Relaxed point defects in AgInW2O8 (P2/c)

Each is one defect in a periodic cell, named by the atoms that it adds and removes. Nearby atoms may have rearranged, and its site needn't be the most stable one. Unless it was free, the lattice is the bulk crystal's, which may come from another functional.

One interstitial W atom (Ag8In8O64W17, charge +6), loosely relaxed in r2SCAN:
97
Lattice="0.1492 5.8404 -10.0766 -0.1492 5.8404 10.0766 10.2703 5.8404 -0.0025" pbc="T T T"
W 7.744 9.749 -8.85
O 8.903 10.845 -8.155
O 3.908 8.207 -7.757
O 6.551 9.255 -7.361
O 1.636 6.693 -6.954
W 2.556 5.252 -6.291
W 2.742 8.237 -6.25
In 5.385 10.608 -6.317
Ag 10.095 10.488 -6.232
O 3.777 6.563 -5.55
O 8.915 12.433 -5.623
O 8.525 9.248 -5.367
O 3.847 9.454 -5.3
O 6.464 8.18 -4.827
O 1.749 8.321 -4.699
O 1.709 5.018 -4.613
O 6.384 10.972 -4.488
In 5.228 6.879 -3.798
W 7.644 9.761 -3.784
Ag 10.318 12.746 -3.771
W 2.692 9.876 -3.604
W 2.763 3.788 -3.511
O 8.822 10.871 -3.16
O 3.971 5.059 -3.002
O 4.007 10.987 -2.969
O 8.55 8.161 -2.881
O 8.574 14.009 -2.87
O 3.782 8.11 -2.828
O 6.508 9.317 -2.284
O 1.705 3.521 -2.105
O 1.797 9.343 -2.085
O 1.608 6.501 -2.041
O 6.337 6.525 -1.997
O 6.36 12.402 -1.978
W 2.697 7.631 -1.332
W 7.643 7.682 -1.317
Ag 10.233 10.634 -1.265
In 5.306 10.654 -1.251
W 7.672 13.565 -1.277
In 5.297 4.761 -1.241
Ag 10.272 16.474 -1.197
O 8.773 6.576 -0.608
O 8.789 12.42 -0.608
O 3.96 6.603 -0.498
O 8.552 9.3 -0.382
O 3.972 12.391 -0.388
O 3.788 3.588 -0.303
O 8.541 15.133 -0.33
O 3.875 9.462 -0.22
O 6.501 8.166 0.192
O 6.482 14.009 0.225
O 1.714 8.146 0.295
O 1.785 2.364 0.406
O 1.569 5.166 0.526
O 6.324 5.122 0.575
O 6.31 10.958 0.595
O 1.537 10.861 0.653
W 2.632 9.587 1.087
W 2.707 4.053 1.184
Ag 10.231 6.859 1.217
W 7.648 9.756 1.167
In 5.209 6.975 1.294
Ag 10.197 12.701 1.301
In 5.216 12.797 1.351
O 8.742 10.868 1.924
O 3.916 5.141 2.032
O 8.566 8.166 2.172
O 8.457 13.977 2.211
O 3.648 8.159 2.263
O 3.713 10.896 2.326
O 6.45 9.157 2.612
O 1.62 3.596 2.814
O 1.672 9.489 2.989
O 6.334 6.518 3.054
O 6.214 12.296 3.129
O 1.452 6.637 3.168
W 7.646 7.706 3.719
In 5.458 10.374 3.844
Ag 10.157 10.706 3.833
W 7.53 13.516 3.77
W 2.645 7.671 3.855
O 8.651 12.409 4.486
O 3.904 6.574 4.558
O 8.455 9.309 4.687
O 3.651 9.627 4.676
O 6.356 8.252 5.168
O 1.755 8.226 5.418
O 6.285 10.985 5.649
O 1.445 5.15 5.74
In 5.181 6.943 6.299
W 7.592 9.768 6.298
Ag 10.164 12.748 6.345
O 8.729 10.873 6.988
O 3.661 8.158 7.303
O 6.378 9.305 7.773
O 1.431 6.608 8.241
W 2.567 7.673 8.983

One interstitial W atom (Ag8In8O64W17, charge +5, atomic moments summing to 1 μB), loosely relaxed in r2SCAN:
97
Lattice="0.1492 5.8404 -10.0766 -0.1492 5.8404 10.0766 10.2703 5.8404 -0.0025" pbc="T T T"
W 7.738 9.758 -8.854
O 8.898 10.859 -8.166
O 3.921 8.218 -7.777
O 6.564 9.272 -7.348
O 1.642 6.687 -6.932
W 2.568 5.195 -6.393
Ag 10.095 10.495 -6.262
In 5.379 10.618 -6.313
W 2.786 8.188 -6.228
O 3.804 6.576 -5.582
O 8.909 12.437 -5.612
O 8.534 9.259 -5.351
O 3.868 9.44 -5.293
O 6.475 8.175 -4.813
O 1.757 8.328 -4.702
O 1.691 5.005 -4.633
O 6.389 10.977 -4.483
Ag 0.068 6.911 -3.763
In 5.197 6.891 -3.799
W 7.642 9.77 -3.771
W 2.723 3.838 -3.554
W 2.687 9.872 -3.606
O 8.822 10.877 -3.145
O 3.969 5.07 -3.014
O 4.004 10.992 -2.971
O 8.553 8.166 -2.871
O 8.563 14 -2.861
O 3.784 8.139 -2.814
O 6.513 9.329 -2.268
O 1.702 3.534 -2.127
O 1.778 9.361 -2.102
O 6.334 6.535 -2.004
O 1.594 6.555 -2.002
O 6.347 12.386 -1.959
In 5.268 4.771 -1.252
W 2.707 7.664 -1.282
W 7.64 7.682 -1.314
W 7.655 13.552 -1.271
In 5.249 10.614 -1.226
Ag 10.245 10.651 -1.25
Ag 10.269 16.463 -1.209
O 8.766 6.568 -0.611
O 8.779 12.418 -0.596
O 3.969 6.582 -0.5
O 8.561 9.295 -0.37
O 3.968 12.39 -0.4
O 3.787 3.584 -0.3
O 8.532 15.129 -0.329
O 3.819 9.397 -0.245
O 6.504 8.163 0.203
O 6.483 14.002 0.242
O 1.717 8.164 0.297
O 1.785 2.366 0.379
O 1.558 5.148 0.549
O 6.32 5.12 0.564
O 1.493 10.883 0.638
O 6.312 10.951 0.592
W 2.706 4.038 1.201
Ag 10.235 6.9 1.215
W 2.606 9.658 1.152
W 7.65 9.758 1.173
In 5.188 6.979 1.289
Ag 10.217 12.726 1.296
In 5.206 12.788 1.349
O 8.747 10.872 1.925
O 3.922 5.138 2.031
O 8.564 8.171 2.186
O 8.471 13.991 2.221
O 3.657 8.147 2.271
O 3.799 10.91 2.261
O 6.457 9.172 2.63
O 1.645 3.553 2.811
O 6.336 6.523 3.046
O 1.634 9.374 2.985
O 6.24 12.311 3.123
O 1.469 6.573 3.168
W 7.636 7.706 3.73
W 2.645 7.634 3.843
In 5.467 10.408 3.847
Ag 10.168 10.669 3.83
W 7.547 13.53 3.779
O 8.669 12.417 4.488
O 3.927 6.557 4.555
O 3.652 9.635 4.636
O 8.448 9.312 4.697
O 6.357 8.239 5.188
O 1.783 8.197 5.415
O 1.448 5.148 5.72
O 6.284 10.988 5.66
In 5.153 6.942 6.321
W 7.581 9.762 6.309
Ag 10.169 12.749 6.343
O 8.723 10.866 6.992
O 3.658 8.182 7.298
O 6.372 9.308 7.788
O 1.433 6.623 8.219
W 2.578 7.686 8.954

One interstitial In atom (Ag8In9O64W16, charge +3), loosely relaxed in r2SCAN:
97
Lattice="0.1492 5.8404 -10.0766 -0.1492 5.8404 10.0766 10.2703 5.8404 -0.0025" pbc="T T T"
W 7.645 9.756 -8.803
Ag 10.365 12.143 -8.662
O 8.748 10.82 -7.984
O 3.836 8.272 -7.722
O 6.528 9.261 -7.264
O 1.585 6.667 -6.921
Ag 0.108 4.676 -6.19
W 2.71 7.767 -6.19
In 5.241 10.58 -6.235
O 8.882 12.465 -5.6
O 3.988 6.599 -5.521
O 8.596 9.274 -5.324
O 3.802 9.409 -5.237
O 6.582 8.146 -4.746
O 1.757 8.231 -4.668
O 6.379 10.996 -4.486
O 1.584 5.086 -4.404
W 7.639 9.812 -3.781
W 2.728 3.983 -3.705
In 5.168 6.987 -3.746
W 2.672 9.844 -3.703
Ag 10.316 12.776 -3.725
O 8.793 10.929 -3.129
O 4.011 5.158 -3.035
O 3.914 11.042 -3.04
O 3.79 8.248 -2.783
O 8.551 8.252 -2.772
O 8.589 14.103 -2.8
O 6.481 9.406 -2.25
O 1.806 3.503 -2.145
O 1.779 9.372 -2.146
O 6.35 12.452 -2.004
O 1.58 6.638 -1.898
O 6.328 6.627 -1.944
In 5.178 4.811 -1.25
Ag 0.056 4.893 -1.339
In 5.141 10.682 -1.253
W 7.625 13.604 -1.266
W 2.706 7.76 -1.203
W 7.587 7.792 -1.246
Ag 10.258 16.451 -1.212
O 8.748 12.464 -0.586
O 3.995 6.611 -0.501
O 8.737 6.701 -0.526
O 4.008 12.444 -0.46
O 8.394 9.474 -0.322
O 3.825 3.606 -0.185
O 3.849 9.384 -0.201
O 8.508 15.174 -0.25
O 1.779 8.213 0.344
O 6.485 8.257 0.349
O 6.454 14.009 0.272
O 1.872 2.371 0.38
O 6.283 5.144 0.582
O 1.59 10.878 0.592
O 6.304 11.067 0.597
O 1.561 5.145 0.677
Ag 10.21 8.917 0.854
Ag 10.248 12.899 1.193
W 2.731 4.03 1.334
In 5.136 6.972 1.314
W 2.717 9.783 1.332
W 7.482 9.872 1.299
In 5.084 12.851 1.372
O 3.946 5.187 2.074
O 8.812 10.831 2.075
O 3.931 10.985 2.069
O 8.478 8.21 2.223
O 8.452 13.988 2.235
O 3.717 8.135 2.319
O 6.422 9.393 2.806
O 1.576 3.604 2.904
O 1.699 9.286 2.865
O 6.3 6.576 3.108
O 6.28 12.385 3.12
O 1.334 6.549 3.271
W 7.59 7.724 3.784
In 10.211 10.709 3.832
W 7.589 13.531 3.803
W 2.549 7.727 3.853
In 5.054 10.612 3.871
O 8.803 12.364 4.395
O 3.853 6.583 4.54
O 8.596 9.419 4.711
O 3.701 9.326 4.824
O 6.498 8.241 5.309
O 1.662 8.212 5.415
O 1.244 4.997 5.592
O 6.274 11.001 5.609
In 5.069 7.003 6.277
W 7.562 9.852 6.311
Ag -0.084 7.052 6.463
O 8.694 10.986 6.978
O 3.714 8.199 7.348
O 6.416 9.433 7.832
O 1.447 6.612 8.21
W 2.593 7.738 8.86

One interstitial In atom (Ag8In9O64W16, charge +1), loosely relaxed in r2SCAN:
97
Lattice="0.1492 5.8404 -10.0766 -0.1492 5.8404 10.0766 10.2703 5.8404 -0.0025" pbc="T T T"
W 7.735 9.834 -8.87
O 8.884 10.947 -8.188
O 3.91 8.199 -7.839
O 6.615 9.381 -7.329
O 1.594 6.618 -6.959
Ag 10.335 10.567 -6.355
In 5.3 10.678 -6.364
W 2.784 7.712 -6.327
O 4.056 6.542 -5.639
O 8.819 12.503 -5.623
O 8.608 9.324 -5.375
O 4.049 9.363 -5.298
O 6.585 8.152 -4.806
O 2.028 8.189 -4.704
O 1.585 4.996 -4.501
O 6.42 10.991 -4.531
W 2.737 3.927 -3.75
Ag 0.059 6.508 -3.793
In 5.17 6.949 -3.829
W 3.025 9.817 -3.775
W 7.643 9.774 -3.83
In 10.318 15.007 -3.801
O 8.792 10.846 -3.079
O 3.954 5.15 -3.049
O 4.146 11.014 -2.981
O 8.562 8.172 -2.859
O 8.349 14.038 -2.874
O 3.922 8.212 -2.755
O 6.516 9.347 -2.291
O 1.769 3.475 -2.207
O 1.914 9.375 -2.236
O 6.336 6.555 -2.024
O 1.559 6.656 -1.954
O 6.322 12.384 -1.945
W 7.616 7.721 -1.321
W 7.589 13.555 -1.254
Ag 10.264 16.495 -1.257
Ag 0.045 4.728 -1.229
In 5.073 4.841 -1.214
W 2.678 7.784 -1.24
In 5.215 10.568 -1.179
O 8.753 6.611 -0.61
O 8.781 12.465 -0.621
O 3.951 6.613 -0.519
O 3.939 12.416 -0.518
O 8.491 15.196 -0.375
O 3.759 3.541 -0.251
O 8.535 9.325 -0.342
O 3.797 9.37 -0.213
O 6.48 8.213 0.209
O 1.727 2.388 0.33
O 1.715 8.234 0.29
O 6.467 14.041 0.259
O 6.304 5.168 0.531
O 6.353 11.019 0.549
O 1.489 5.1 0.611
O 1.449 10.911 0.595
Ag 10.245 6.951 1.242
W 7.623 9.814 1.209
In 5.115 12.803 1.25
Ag 10.247 12.795 1.248
W 2.641 3.989 1.29
In 5.115 7.025 1.25
W 2.605 9.812 1.288
O 8.773 10.914 1.91
O 3.873 11.017 1.949
O 3.919 5.164 1.968
O 8.51 8.236 2.206
O 8.502 14.077 2.168
O 3.744 8.21 2.283
O 6.424 9.366 2.706
O 1.692 9.318 2.84
O 1.735 3.508 2.873
O 6.277 6.611 3.019
O 6.293 12.415 3.015
O 1.473 6.605 3.102
W 7.547 7.787 3.737
In 5.014 10.566 3.677
W 7.568 13.576 3.717
Ag -0.031 4.823 3.758
W 2.608 7.716 3.815
O 8.72 12.462 4.4
O 3.892 6.553 4.516
O 8.306 9.382 4.727
O 3.712 9.343 4.788
O 6.304 8.212 5.255
O 1.667 8.162 5.355
O 6.077 11.016 5.481
O 1.65 5.05 5.641
In 5.054 6.945 6.322
W 7.199 9.819 6.272
Ag 10.17 12.713 6.289
O 8.432 10.891 6.924
O 3.645 8.15 7.303
O 6.179 9.369 7.799
O 1.363 6.613 8.173
W 2.511 7.731 8.857

One interstitial In atom (Ag8In9O64W16, charge +2, atomic moments summing to 0.9 μB), loosely relaxed in r2SCAN:
97
Lattice="0.1492 5.8404 -10.0766 -0.1492 5.8404 10.0766 10.2703 5.8404 -0.0025" pbc="T T T"
W 7.661 9.761 -8.805
Ag 10.366 12.194 -8.675
O 8.765 10.835 -7.997
O 3.895 8.242 -7.735
O 6.542 9.286 -7.268
O 1.605 6.672 -6.927
Ag 0.108 4.698 -6.196
W 2.739 7.777 -6.209
In 5.252 10.588 -6.231
O 8.862 12.469 -5.599
O 4 6.6 -5.514
O 8.594 9.3 -5.326
O 3.832 9.402 -5.234
O 6.575 8.16 -4.748
O 1.765 8.263 -4.694
O 6.387 10.996 -4.477
O 1.576 5.099 -4.396
W 7.653 9.813 -3.779
W 2.719 3.988 -3.703
In 5.176 6.985 -3.741
W 2.688 9.841 -3.703
Ag 10.319 12.801 -3.741
O 8.802 10.933 -3.119
O 4.002 5.161 -3.026
O 3.952 11.028 -3.028
O 3.814 8.232 -2.75
O 8.559 8.246 -2.777
O 8.575 14.086 -2.797
O 6.493 9.389 -2.251
O 1.78 9.356 -2.152
O 1.799 3.504 -2.142
O 6.341 6.605 -1.951
O 6.352 12.433 -1.984
O 1.572 6.64 -1.906
Ag 0.057 4.891 -1.333
In 5.136 10.643 -1.254
W 7.625 13.588 -1.26
In 5.174 4.808 -1.247
W 2.703 7.753 -1.198
W 7.594 7.782 -1.249
Ag 10.261 16.44 -1.226
O 8.759 12.456 -0.583
O 3.981 6.59 -0.492
O 8.75 6.696 -0.524
O 3.998 12.426 -0.48
O 8.401 9.447 -0.313
O 8.517 15.168 -0.253
O 3.851 3.566 -0.201
O 3.832 9.367 -0.199
O 1.766 8.209 0.347
O 6.46 8.234 0.312
O 6.469 14.004 0.283
O 1.87 2.365 0.378
O 6.299 5.144 0.573
O 1.576 10.883 0.586
O 6.256 11.043 0.576
O 1.587 5.128 0.661
Ag 10.224 8.988 0.917
Ag 10.25 12.868 1.209
W 2.768 4.021 1.328
In 5.13 6.97 1.312
W 2.698 9.785 1.333
W 7.459 9.864 1.295
In 5.097 12.821 1.343
O 8.711 10.922 2
O 3.98 5.184 2.069
O 3.92 10.985 2.061
O 8.463 8.241 2.242
O 8.464 14.003 2.24
O 3.722 8.148 2.32
O 6.393 9.386 2.808
O 1.683 3.574 2.872
O 1.698 9.312 2.866
O 6.289 6.578 3.103
O 6.28 12.384 3.113
O 1.356 6.605 3.224
W 7.564 7.735 3.802
In 10.209 10.694 3.84
W 7.574 13.542 3.797
W 2.565 7.738 3.859
In 5.047 10.62 3.864
O 8.782 12.416 4.444
O 3.852 6.579 4.546
O 8.505 9.382 4.742
O 3.693 9.353 4.828
O 6.443 8.214 5.323
O 1.655 8.226 5.413
O 6.246 10.999 5.616
O 1.324 5.078 5.653
In 5.05 6.973 6.305
W 7.525 9.839 6.321
Ag -0.088 7.034 6.451
O 8.682 10.959 6.977
O 3.701 8.199 7.34
O 6.393 9.405 7.849
O 1.43 6.617 8.213
W 2.588 7.733 8.861

O in place of one Ag atom (Ag7In8O65W16, charge -1), loosely relaxed in r2SCAN:
96
Lattice="0.1492 5.8404 -10.0766 -0.1492 5.8404 10.0766 10.2703 5.8404 -0.0025" pbc="T T T"
W 7.761 9.805 -8.856
O 8.863 10.928 -8.158
O 3.926 8.102 -7.83
O 6.599 9.35 -7.321
O 1.639 6.565 -6.95
Ag 10.362 10.674 -6.38
W 2.764 7.684 -6.291
In 5.207 10.536 -6.306
O 4.056 6.532 -5.56
O 8.766 12.411 -5.547
O 8.614 9.316 -5.369
O 3.878 9.317 -5.257
O 6.572 8.156 -4.808
O 1.819 8.164 -4.726
O 1.576 5.019 -4.452
O 6.375 10.949 -4.538
W 2.739 3.926 -3.76
Ag 0.062 6.884 -3.783
In 5.198 6.944 -3.786
W 2.689 9.744 -3.75
W 7.662 9.778 -3.822
O 4.003 5.106 -3.064
O 8.794 10.898 -3.127
O 3.969 10.92 -3.033
O 8.551 8.2 -2.851
O 8.582 14.067 -2.87
O 3.797 8.132 -2.764
O 6.475 9.332 -2.328
O 1.796 3.462 -2.206
O 1.744 9.283 -2.198
O 6.331 6.557 -2.005
O 6.369 12.393 -2.012
O 1.513 6.572 -1.921
Ag 0.031 4.708 -1.258
In 5.16 4.744 -1.278
W 7.618 7.727 -1.278
In 5.141 10.532 -1.259
W 7.633 13.57 -1.31
W 2.647 7.695 -1.228
Ag 0.03 10.696 -1.156
O 8.843 12.48 -0.722
O 8.743 6.606 -0.622
O 3.935 6.526 -0.543
O 3.955 12.369 -0.547
O 8.463 9.379 -0.41
O 3.822 3.496 -0.262
O 3.756 9.31 -0.255
O 8.545 15.164 -0.327
O 6.472 8.163 0.244
O 6.518 13.966 0.242
O 1.769 2.345 0.319
O 1.723 8.159 0.332
O 6.311 5.116 0.511
O 6.212 10.903 0.507
O 1.518 5.033 0.611
O 1.527 10.891 0.615
In 5.116 6.901 1.217
W 7.667 9.854 1.218
In 5.148 12.71 1.226
W 2.661 3.905 1.278
Ag -0.004 6.887 1.258
W 2.644 9.77 1.293
O 8.432 11.357 1.648
O 3.946 5.09 1.976
O 3.928 10.91 2.021
O 8.541 7.919 2.143
O 9.28 9.186 2.174
O 8.515 14.082 2.206
O 3.784 8.128 2.273
O 1.704 9.264 2.838
O 6.594 9.362 2.808
O 1.788 3.469 2.869
O 6.283 6.551 3.021
O 1.487 6.567 3.13
O 6.265 12.406 3.059
Ag -0.047 4.8 3.748
W 7.564 13.567 3.727
W 2.624 7.701 3.798
W 7.469 7.678 3.846
In 5.121 10.573 3.778
O 8.715 12.447 4.405
O 3.905 6.523 4.5
O 8.458 9.271 4.737
O 3.734 9.334 4.771
O 6.355 8.132 5.306
O 1.702 8.158 5.36
O 1.413 5.033 5.636
O 6.264 10.943 5.564
Ag -0.091 6.946 6.291
In 4.996 6.853 6.324
W 7.569 9.811 6.286
O 8.693 10.948 6.951
O 3.688 8.152 7.305
O 6.409 9.374 7.813
O 1.389 6.599 8.139
W 2.521 7.706 8.859

O in place of one Ag atom (Ag7In8O65W16, charge -3), loosely relaxed in r2SCAN:
96
Lattice="0.1492 5.8404 -10.0766 -0.1492 5.8404 10.0766 10.2703 5.8404 -0.0025" pbc="T T T"
W 7.779 9.807 -8.849
O 8.886 10.946 -8.181
O 3.975 8.026 -7.861
O 6.621 9.368 -7.315
O 1.686 6.52 -6.938
Ag 10.359 10.68 -6.385
W 2.813 7.659 -6.316
In 5.241 10.553 -6.277
O 8.784 12.368 -5.567
O 4.065 6.513 -5.521
O 8.628 9.315 -5.366
O 3.915 9.297 -5.254
O 1.847 8.153 -4.754
O 6.591 8.177 -4.815
O 6.389 10.955 -4.499
O 1.57 5.044 -4.439
W 2.725 3.934 -3.759
Ag 0.06 6.901 -3.801
In 5.237 6.963 -3.772
W 7.692 9.77 -3.814
W 2.711 9.716 -3.748
O 3.998 5.097 -3.057
O 8.813 10.9 -3.107
O 3.974 10.903 -3.034
O 8.565 8.217 -2.851
O 8.577 14.045 -2.861
O 3.79 8.108 -2.755
O 6.449 9.283 -2.378
O 1.789 3.467 -2.209
O 1.738 9.253 -2.21
O 6.336 6.568 -1.993
O 6.372 12.395 -2.007
O 1.509 6.545 -1.922
In 5.192 4.772 -1.282
In 5.15 10.486 -1.27
W 7.636 13.562 -1.301
Ag 0.027 4.685 -1.184
W 2.633 7.67 -1.206
W 7.624 7.778 -1.237
Ag 10.277 16.537 -1.198
O 8.743 6.604 -0.654
O 8.86 12.484 -0.718
O 3.941 12.362 -0.557
O 3.938 6.528 -0.511
O 8.422 9.41 -0.444
O 3.857 3.491 -0.293
O 3.704 9.291 -0.259
O 8.555 15.164 -0.329
O 6.527 13.976 0.248
O 1.793 2.346 0.299
O 1.68 8.113 0.334
O 6.47 8.149 0.254
O 6.327 5.117 0.515
O 6.127 10.827 0.464
O 1.623 5.052 0.59
O 1.497 10.858 0.59
In 5.237 12.601 1.204
W 2.712 3.881 1.26
In 5.154 6.897 1.266
W 2.615 9.745 1.292
W 7.852 9.926 1.346
Ag 10.182 12.571 1.311
O 8.022 11.652 1.637
O 9.549 9.843 1.883
O 3.983 5.05 1.987
O 3.869 10.876 2.048
O 8.297 7.872 2.148
O 8.553 14.134 2.23
O 3.748 8.097 2.281
O 1.66 9.244 2.83
O 6.623 9.463 2.841
O 1.849 3.431 2.85
O 6.157 6.527 3.122
O 1.46 6.56 3.124
O 6.184 12.464 3.151
W 7.544 7.661 3.738
W 7.562 13.561 3.714
Ag 0.007 4.7 3.825
W 2.591 7.69 3.808
In 5.12 10.551 3.794
O 8.71 12.45 4.418
O 3.83 6.512 4.551
O 8.489 9.226 4.742
O 3.694 9.339 4.762
O 6.34 8.204 5.292
O 1.654 8.179 5.358
O 1.422 5.002 5.634
O 6.26 10.963 5.581
W 7.536 9.761 6.249
In 5.056 6.902 6.294
Ag 10.149 12.761 6.302
O 8.689 10.887 6.916
O 3.677 8.138 7.282
O 6.4 9.355 7.814
O 1.39 6.597 8.122
W 2.54 7.694 8.841

O in place of one Ag atom (Ag7In8O65W16, charge -2, atomic moments summing to 0.9 μB), loosely relaxed in r2SCAN:
96
Lattice="0.1492 5.8404 -10.0766 -0.1492 5.8404 10.0766 10.2703 5.8404 -0.0025" pbc="T T T"
W 7.769 9.798 -8.851
O 8.879 10.925 -8.17
O 3.955 8.068 -7.838
O 6.611 9.359 -7.315
O 1.669 6.533 -6.932
Ag 0.098 4.821 -6.381
W 2.786 7.676 -6.299
In 5.231 10.558 -6.291
O 8.805 12.385 -5.601
O 4.06 6.525 -5.538
O 8.618 9.315 -5.362
O 3.903 9.311 -5.255
O 6.573 8.167 -4.804
O 1.839 8.16 -4.734
O 6.392 10.957 -4.512
O 1.568 5.035 -4.431
W 2.725 3.927 -3.751
Ag 0.06 6.891 -3.794
In 5.212 6.945 -3.775
W 7.673 9.776 -3.816
W 2.723 9.73 -3.738
O 3.996 5.099 -3.052
O 8.813 10.883 -3.107
O 3.988 10.915 -3.03
O 8.561 8.185 -2.856
O 8.572 14.039 -2.875
O 3.803 8.12 -2.753
O 6.474 9.304 -2.345
O 1.791 3.453 -2.199
O 1.756 9.266 -2.197
O 6.32 6.563 -1.983
O 6.372 12.38 -2
O 1.522 6.556 -1.919
In 5.175 4.747 -1.274
W 7.637 7.732 -1.275
In 5.157 10.508 -1.256
W 7.641 13.559 -1.308
Ag 0.029 4.688 -1.208
W 2.645 7.679 -1.207
Ag 0.017 10.671 -1.198
O 8.738 6.565 -0.654
O 8.862 12.476 -0.731
O 3.947 6.529 -0.515
O 3.957 12.35 -0.548
O 8.462 9.343 -0.421
O 3.851 3.478 -0.272
O 3.741 9.299 -0.25
O 8.549 15.153 -0.328
O 6.526 13.958 0.247
O 1.79 2.339 0.308
O 1.702 8.128 0.339
O 6.492 8.18 0.269
O 6.326 5.115 0.513
O 6.188 10.842 0.504
O 1.598 5.044 0.581
O 1.506 10.862 0.588
In 5.183 12.657 1.218
W 2.694 3.888 1.27
In 5.147 6.905 1.255
W 2.626 9.755 1.292
W 7.713 9.791 1.278
Ag 10.199 12.578 1.303
O 8.125 11.544 1.574
O 9.452 10.003 1.945
O 3.965 5.067 1.982
O 3.888 10.906 2.024
O 8.346 7.981 2.141
O 8.532 14.096 2.221
O 3.762 8.114 2.281
O 1.805 3.44 2.849
O 1.685 9.264 2.839
O 6.533 9.41 2.808
O 6.203 6.521 3.087
O 1.482 6.571 3.117
O 6.225 12.435 3.101
W 7.544 7.668 3.737
W 7.554 13.57 3.728
W 2.611 7.697 3.807
In 5.095 10.571 3.789
Ag -0.002 4.76 3.882
O 8.698 12.45 4.421
O 3.858 6.518 4.539
O 8.464 9.247 4.716
O 3.706 9.339 4.778
O 6.365 8.169 5.28
O 1.668 8.174 5.36
O 1.435 5.019 5.65
O 6.25 10.955 5.573
W 7.53 9.763 6.247
In 5.051 6.901 6.302
Ag 10.17 12.753 6.297
O 8.686 10.885 6.912
O 3.684 8.138 7.298
O 6.396 9.35 7.807
O 1.396 6.588 8.134
W 2.54 7.69 8.851

O in place of one W atom (Ag8In8O65W15, charge -2), loosely relaxed in r2SCAN:
96
Lattice="0.1492 5.8404 -10.0766 -0.1492 5.8404 10.0766 10.2703 5.8404 -0.0025" pbc="T T T"
W 7.778 9.804 -8.871
O 8.949 10.899 -8.177
O 4.021 8.406 -7.966
O 6.674 9.364 -7.309
O 2.034 6.414 -6.816
In 5.145 10.458 -6.368
Ag 0.134 4.889 -6.266
O 2.891 7.153 -6.212
O 8.824 12.416 -5.665
O 3.937 6.333 -5.538
O 8.654 9.285 -5.374
O 3.946 9.36 -5.123
O 6.602 8.134 -4.806
O 6.417 10.909 -4.588
O 1.534 5.059 -4.428
O 1.635 8.274 -4.407
W 2.618 9.668 -3.872
In 5.105 7.039 -3.838
W 7.68 9.792 -3.838
Ag 10.283 12.793 -3.76
W 2.709 3.96 -3.745
O 8.832 10.922 -3.172
O 3.971 5.16 -3.078
O 3.986 11.013 -3.006
O 8.589 8.197 -2.851
O 8.54 14.065 -2.856
O 3.844 8.21 -2.701
O 6.56 9.378 -2.284
O 1.757 3.498 -2.222
O 6.333 6.587 -2.057
O 1.885 9.429 -2.025
O 6.36 12.419 -2.017
O 1.513 6.689 -1.88
In 5.095 4.81 -1.264
W 7.619 7.711 -1.324
Ag 0.056 10.634 -1.311
In 5.074 10.571 -1.311
W 7.611 13.567 -1.302
Ag 0.054 4.772 -1.235
W 2.645 7.821 -1.199
O 8.753 6.58 -0.642
O 8.764 12.444 -0.636
O 3.969 6.618 -0.534
O 3.979 12.415 -0.519
O 3.762 3.525 -0.361
O 8.542 9.29 -0.334
O 8.56 15.167 -0.341
O 3.83 9.356 -0.139
O 6.495 8.126 0.24
O 6.527 13.996 0.259
O 1.76 2.356 0.352
O 1.737 8.25 0.403
O 1.589 5.065 0.488
O 6.35 5.109 0.51
O 6.318 10.93 0.482
O 1.493 10.974 0.674
Ag 0.017 6.798 1.185
W 7.571 9.769 1.19
Ag 0.014 1.131 1.286
In 5.055 6.943 1.27
W 2.634 9.827 1.328
In 5.076 12.83 1.28
W 2.607 3.915 1.407
O 8.72 10.868 1.905
O 3.914 5.212 1.994
O 3.951 11.001 1.987
O 8.477 8.171 2.203
O 8.536 14.016 2.171
O 3.75 8.23 2.321
O 6.432 9.316 2.737
O 1.555 3.634 2.796
O 1.699 9.377 2.887
O 6.26 6.548 3.023
O 6.289 12.406 3.036
O 1.413 6.674 3.079
W 7.516 7.698 3.748
In 5.068 10.513 3.738
W 7.6 13.546 3.716
W 2.584 7.724 3.823
Ag 10.21 10.602 3.788
O 8.73 12.407 4.395
O 3.846 6.531 4.465
O 8.39 9.303 4.708
O 3.703 9.321 4.8
O 6.36 8.108 5.295
O 1.639 8.207 5.358
O 6.178 10.955 5.527
O 1.427 5.128 5.608
In 4.949 6.821 6.287
Ag -0.064 6.888 6.349
W 7.446 9.795 6.258
O 8.598 10.92 6.91
O 3.664 8.19 7.274
O 6.352 9.393 7.823
O 1.368 6.693 8.223
W 2.58 7.777 8.872
